Relaxed surfaces of Hf7Ta7O12H10 (P-4m2)

Miller indices refer to the conventional cell with roughly a = 3.5 Å, c = 29.8 Å. A slab's termination, or an adsorbate's site, needn't be the most stable one. Unless it was free, the lattice is the bulk crystal's, which may come from another functional.

A (001) slab (20 H, 14 Hf, 24 O and 14 Ta atoms), relaxed in r2SCAN+rVV10 with the first 52 atoms held:
72
Lattice="3.5048 0 0 0 7.0096 0 0 0 44.5602" pbc="T T F"
O 0 1.752 12.288
O 0 5.257 12.288
O 1.752 0 12.629
O 1.752 3.505 12.629
Hf 0 0 13.749
Hf 0 3.505 13.749
O 0 1.752 14.908
O 0 5.257 14.908
O 1.752 0 15.122
O 1.752 3.505 15.122
Hf 1.752 1.752 16.266
Hf 1.752 5.257 16.266
H 0 1.752 17.387
H 0 5.257 17.387
H 1.752 0 17.537
H 1.752 3.505 17.537
Ta 0 0 18.496
Ta 0 3.505 18.496
H 0 1.752 19.325
H 0 5.257 19.325
Ta 1.752 1.752 20.175
Ta 1.752 5.257 20.175
H 1.752 0 21.028
H 1.752 3.505 21.028
Ta 0 0 21.87
Ta 0 3.505 21.87
H 0 1.752 22.727
H 0 5.257 22.727
Ta 1.752 1.752 23.571
Ta 1.752 5.257 23.571
H 1.752 0 24.415
H 1.752 3.505 24.415
Ta 0 0 25.272
Ta 0 3.505 25.272
H 0 1.752 26.113
H 0 5.257 26.113
Ta 1.752 1.752 26.966
Ta 1.752 5.257 26.966
H 1.752 0 27.817
H 1.752 3.505 27.817
Ta 0 0 28.646
Ta 0 3.505 28.646
H 0 1.752 29.605
H 0 5.257 29.605
H 1.752 0 29.755
H 1.752 3.505 29.755
Hf 1.752 1.752 30.876
Hf 1.752 5.257 30.876
O 0 1.752 32.02
O 0 5.257 32.02
O 1.752 0 32.234
O 1.752 3.505 32.234
O 2.524 0 7.5
O 1.81 3.505 7.523
Hf 0.798 0 8.451
Hf 0.022 3.505 8.481
O 0.459 1.756 9.4
O 0.459 5.254 9.4
O 2.077 0 10.196
O 2.262 3.505 10.23
Hf 1.738 1.758 11.189
Hf 1.738 5.251 11.189
Hf 0.005 3.513 33.376
Hf 0.005 7.002 33.376
O 2.826 5.257 34.318
O 3.045 1.752 34.374
O 1.145 3.51 35.199
O 1.145 7.005 35.199
Hf 0.762 1.753 36.138
Hf 1.646 5.257 36.1
O 2.545 1.753 37.089
O 3.358 5.258 37.056

A (106) slab (40 H, 28 Hf, 48 O and 28 Ta atoms), relaxed in r2SCAN+rVV10 with the first 58 atoms held:
144
Lattice="3.5048 0 0 0 36.6036 0 0 0 26.5023" pbc="T T F"
Ta 0 4.08 11.327
Hf 1.752 19.247 11.267
Hf 0 22.314 11.279
Hf 1.752 25.427 11.323
H 0 13.335 11.4
Ta 0 16.415 11.421
Hf 0 28.549 11.374
Hf 1.752 31.672 11.424
Hf 1.752 1.248 11.48
Hf 0 34.785 11.468
H 1.752 10.939 11.859
Ta 1.752 14.034 11.89
O 0 20.183 11.924
O 0 26.322 11.951
H 0 2.166 12.124
H 1.752 17.323 12.057
O 1.752 23.51 12.119
O 0 32.582 12.063
O 1.752 29.77 12.23
H 0 8.55 12.323
O 1.752 35.909 12.257
Ta 0 11.64 12.351
H 1.752 6.153 12.782
Ta 1.752 9.241 12.808
H 0 3.752 13.237
Ta 0 6.842 13.265
H 0 16.193 13.406
O 0 22.224 13.357
O 0 28.436 13.435
O 1.752 19.352 13.482
H 1.752 1.282 13.644
O 1.752 25.643 13.616
O 0 34.727 13.569
Ta 1.752 4.448 13.726
O 1.752 31.855 13.694
H 1.752 13.723 13.813
Hf 1.752 17.233 14.136
Hf 0 20.3 14.148
Ta 0 2.066 14.195
Hf 1.752 23.414 14.192
Hf 0 26.536 14.242
H 0 11.322 14.269
Ta 0 14.402 14.289
Hf 1.752 29.658 14.293
Hf 0 32.771 14.337
Hf 1.752 35.838 14.349
H 1.752 8.925 14.727
Ta 1.752 12.02 14.759
O 0 18.17 14.793
O 0 24.309 14.82
H 1.752 15.309 14.926
O 0 30.568 14.932
H 0 0.152 14.993
O 1.752 21.497 14.987
O 1.752 27.756 15.099
O 1.752 33.895 15.126
H 0 6.536 15.192
Ta 0 9.627 15.22
H 0 7.485 7.256
O 0 26.411 7.531
H 1.752 4.963 7.685
H 0 20.077 7.654
O 1.752 23.543 7.679
O 1.752 29.739 7.735
O 0 32.664 7.684
O 1.752 35.788 7.731
O 0 2.225 7.837
H 1.752 17.63 7.915
Ta 1.752 8.009 8.28
H 0 15.147 8.315
Hf 0 24.491 8.342
Ta 0 5.992 8.53
Hf 1.752 21.24 8.525
Hf 1.752 27.537 8.452
Hf 0 30.688 8.478
Hf 1.752 33.739 8.545
Hf 0 0.154 8.576
Hf 1.752 3.108 8.713
Ta 0 18.382 8.726
H 1.752 12.775 8.768
O 0 22.174 8.95
Ta 1.752 16.043 9.122
O 0 28.432 9.103
H 1.752 19.274 9.181
O 0 34.705 9.247
O 1.752 1.148 9.343
H 0 4.109 9.337
H 0 10.515 9.287
O 1.752 25.636 9.268
O 1.752 31.788 9.34
Ta 0 13.636 9.558
Ta 1.752 11.255 10.004
H 1.752 8.152 10.134
H 0 5.768 10.408
Ta 0 8.873 10.411
O 0 24.229 10.418
H 0 18.24 10.594
O 1.752 21.407 10.594
O 0 30.481 10.555
O 0 0.152 10.7
H 1.752 3.246 10.743
O 1.752 27.678 10.717
O 1.752 33.845 10.762
Ta 1.752 6.399 10.928
H 1.752 15.746 10.976
H 1.752 4.145 15.632
Ta 1.752 7.261 15.637
H 0 1.707 16.127
Ta 0 4.888 16.067
O 0 20.246 16.238
H 0 14.32 16.299
O 1.752 17.36 16.279
O 0 26.374 16.297
O 1.752 23.553 16.433
O 0 32.662 16.443
Ta 1.752 2.453 16.574
O 1.752 29.797 16.557
H 1.752 35.807 16.599
H 1.752 11.807 16.764
Hf 1.752 15.339 16.913
Ta 0 36.58 16.926
Ta 0 12.484 17.011
Hf 0 18.285 17.011
Hf 1.752 21.32 17.082
Hf 0 24.448 17.101
Hf 1.752 33.747 17.139
Hf 1.752 27.51 17.182
Hf 0 30.692 17.208
Ta 1.752 10.05 17.473
H 1.752 13.475 17.826
O 0 16.278 17.784
O 0 22.295 17.832
Ta 0 7.766 17.871
O 1.752 19.357 17.88
O 0 28.464 17.895
H 0 34.811 17.867
O 1.752 25.578 17.999
O 1.752 31.828 18.083
Ta 1.752 5.457 18.288
H 0 9.592 18.542
H 1.752 2.329 18.61
Ta 0 3.266 18.571
H 1.752 7.29 18.973
H 0 5.019 19.367

A (103) slab (40 H, 28 Hf, 48 O and 28 Ta atoms), relaxed in r2SCAN+rVV10 with the first 50 atoms held:
144
Lattice="3.5048 0 0 0 31.7515 0 0 0 28.1602" pbc="T T F"
H 1.752 8.254 11.98
H 0 13.632 12.01
Hf 1.752 24.09 11.966
Hf 1.752 3.18 12.056
Ta 0 9.048 12.258
Ta 1.752 14.437 12.293
O 0 25.122 12.328
H 0 4.238 12.428
O 1.752 19.987 12.383
O 1.752 30.919 12.506
Hf 0 21.081 12.767
Hf 0 0.225 12.876
H 0 6.066 13.069
H 1.752 11.45 13.101
H 0 16.927 13.167
O 0 27.558 13.183
O 1.752 1.52 13.331
O 1.752 22.46 13.251
Ta 1.752 6.869 13.351
Ta 0 12.258 13.385
Hf 1.752 18.126 13.587
Hf 1.752 28.967 13.678
O 0 19.206 13.966
O 0 30.017 14.046
H 1.752 3.799 14.131
O 1.752 24.919 14.114
H 0 9.276 14.196
H 1.752 14.659 14.228
Ta 0 4.703 14.448
Ta 1.752 10.073 14.475
Ta 0 15.442 14.503
Hf 0 25.948 14.475
O 0 21.558 14.792
O 0 0.738 14.914
H 1.752 16.488 14.87
O 1.752 27.355 14.969
H 1.752 7.093 15.287
H 0 12.472 15.317
Hf 1.752 22.93 15.273
Hf 1.752 2.019 15.364
Ta 0 7.887 15.566
Ta 1.752 13.277 15.6
O 0 23.961 15.635
H 0 3.077 15.735
O 1.752 18.827 15.69
O 1.752 29.759 15.813
Hf 0 19.921 16.074
Hf 0 30.816 16.184
H 0 4.906 16.376
H 1.752 10.289 16.409
O 1.752 26.918 7.238
H 0 11.126 7.398
H 1.752 5.921 7.466
H 1.752 16.597 7.558
Hf 0 28.065 7.873
O 1.752 29.352 8.02
Ta 0 6.914 8.089
H 1.752 7.916 8.097
O 0 24.054 8.087
Ta 1.752 11.876 8.225
O 0 3.145 8.255
Ta 0 17.394 8.394
H 1.752 18.507 8.363
H 0 14.497 8.509
Hf 1.752 25.26 8.622
O 1.752 0.324 8.94
Hf 1.752 4.243 8.858
O 1.752 21.3 8.95
O 0 26.421 9.037
Ta 0 10.045 9.086
Ta 1.752 15.38 9.126
H 0 5.366 9.228
Hf 0 22.357 9.422
Hf 0 1.389 9.541
O 0 28.798 9.761
H 0 7.204 9.883
H 1.752 12.568 9.943
O 1.752 23.67 9.938
O 1.752 2.572 10.029
Hf 1.752 30.193 9.978
Ta 1.752 7.961 10.108
Ta 0 13.318 10.104
H 0 18.139 10.091
Hf 1.752 19.429 10.181
O 0 20.45 10.608
O 0 31.199 10.585
O 1.752 26.089 10.735
H 1.752 4.895 10.785
H 0 10.427 10.919
H 1.752 15.808 10.935
Ta 0 5.788 11.189
Ta 1.752 11.153 11.246
Hf 0 27.198 11.155
Ta 0 16.574 11.255
O 0 22.738 11.453
O 0 1.879 11.577
H 1.752 17.677 11.563
O 1.752 28.551 11.58
H 0 15.846 16.432
O 1.752 0.313 16.627
Ta 1.752 5.723 16.621
O 1.752 21.307 16.612
O 0 26.379 16.587
Ta 0 11.144 16.671
Hf 1.752 16.974 16.827
Hf 1.752 27.738 16.983
O 0 18.136 17.331
H 1.752 2.543 17.43
H 0 8.21 17.45
O 0 28.883 17.443
H 1.752 13.62 17.474
O 1.752 23.732 17.612
Ta 0 3.491 17.791
Ta 1.752 8.969 17.751
Ta 0 14.386 17.778
H 1.752 15.385 18.071
O 0 20.462 18.143
Hf 0 24.725 18.189
O 0 31.342 18.235
O 1.752 26.139 18.397
Hf 1.752 0.8 18.579
Hf 1.752 21.73 18.643
Ta 0 6.75 18.701
Ta 1.752 12.191 18.789
O 1.752 17.661 18.938
H 0 1.895 18.982
O 1.752 28.508 19.122
O 0 22.774 19.204
Hf 0 18.822 19.356
Ta 1.752 4.761 19.521
Ta 0 10.184 19.525
Hf 0 29.674 19.533
H 1.752 9.149 19.721
H 0 14.657 19.675
H 0 3.878 19.775
H 1.752 6.629 19.864
Hf 1.752 15.953 19.942
H 0 12.048 19.97
O 1.752 19.978 19.952
O 1.752 30.885 20.021
O 0 25.56 20.14
Hf 1.752 26.863 20.275
O 0 16.882 20.686
O 0 28.016 20.907

A (102) slab (30 H, 21 Hf, 36 O and 21 Ta atoms), relaxed in r2SCAN+rVV10 with the first 38 atoms held:
108
Lattice="3.5048 0 0 0 30.7692 0 0 0 24.8865" pbc="T T F"
Ta 0 15.444 10.561
H 0 9.254 10.913
O 0 24.841 10.96
O 1.752 2.335 11.094
Ta 1.752 10.082 11.106
H 1.752 17.922 11.141
Hf 0 3.426 11.349
Ta 0 18.73 11.33
Hf 1.752 26.257 11.291
O 0 27.321 11.54
H 1.752 19.809 11.582
O 1.752 4.762 11.661
H 0 12.566 11.688
Ta 1.752 13.388 11.88
O 1.752 22.223 12.147
O 0 29.835 12.128
H 1.752 7.114 12.212
Ta 0 8.047 12.43
Hf 0 23.351 12.411
Hf 1.752 0.52 12.469
H 0 15.864 12.459
O 0 1.603 12.722
Ta 1.752 16.695 12.653
O 1.752 24.774 12.744
H 1.752 10.514 13.007
Ta 0 11.333 13.199
O 0 4.155 13.319
H 0 19.264 13.255
O 1.752 27.312 13.338
Hf 1.752 20.501 13.544
Hf 1.752 5.477 13.628
Hf 0 28.374 13.586
H 1.752 13.811 13.779
O 0 21.615 13.805
H 0 6.569 13.884
O 1.752 29.825 13.926
Ta 0 14.646 13.974
H 0 8.456 14.325
H 0 9.675 7.32
O 1.752 2.796 7.482
O 0 25.712 7.483
H 1.752 18.391 7.639
Hf 0 4.1 8.009
O 1.752 5.27 8.038
Ta 1.752 10.538 8.041
Hf 1.752 27.051 7.995
O 0 28.218 7.98
H 0 13.35 8.094
H 1.752 20.383 8.248
Ta 0 19.285 8.33
O 0 0.193 8.617
H 1.752 7.79 8.64
O 1.752 23.144 8.63
Ta 1.752 13.943 8.756
H 0 16.412 8.844
Hf 1.752 1.387 9.021
Hf 0 24.225 8.962
Ta 0 8.811 9.101
O 1.752 25.618 9.346
O 0 2.599 9.351
Ta 1.752 17.403 9.361
H 1.752 11.337 9.68
Ta 0 12.124 9.814
O 1.752 28.138 9.804
O 0 5.002 9.86
Hf 0 29.326 9.944
H 0 20.139 9.985
Hf 1.752 21.393 10.047
Hf 1.752 6.248 10.081
O 0 22.465 10.371
H 1.752 14.674 10.464
O 1.752 30.601 10.454
H 0 7.281 10.592
Ta 1.752 9.276 14.525
H 1.752 17.185 14.487
O 0 24.065 14.473
O 1.752 1.507 14.599
Ta 0 17.975 14.728
H 1.752 18.997 14.898
Hf 0 2.579 14.999
Hf 1.752 25.332 14.973
O 1.752 3.905 15.065
H 0 11.776 15.063
O 0 26.524 15.088
Ta 1.752 12.608 15.245
O 1.752 21.327 15.504
O 0 29.05 15.534
H 1.752 6.445 15.578
Ta 0 7.246 15.705
Hf 0 22.49 15.808
Hf 1.752 30.441 15.906
Ta 1.752 15.922 15.966
O 0 0.755 16.29
O 1.752 23.67 16.292
Ta 0 10.516 16.419
H 0 18.422 16.604
Hf 1.752 19.721 16.699
Hf 1.752 4.891 16.775
O 0 3.682 16.913
Ta 0 13.987 16.888
O 1.752 26.433 16.903
Hf 0 27.622 16.888
H 1.752 13.008 17.2
H 0 15.878 17.175
H 0 6.152 17.329
O 0 20.779 17.319
H 1.752 10.318 17.385
O 1.752 28.94 17.394
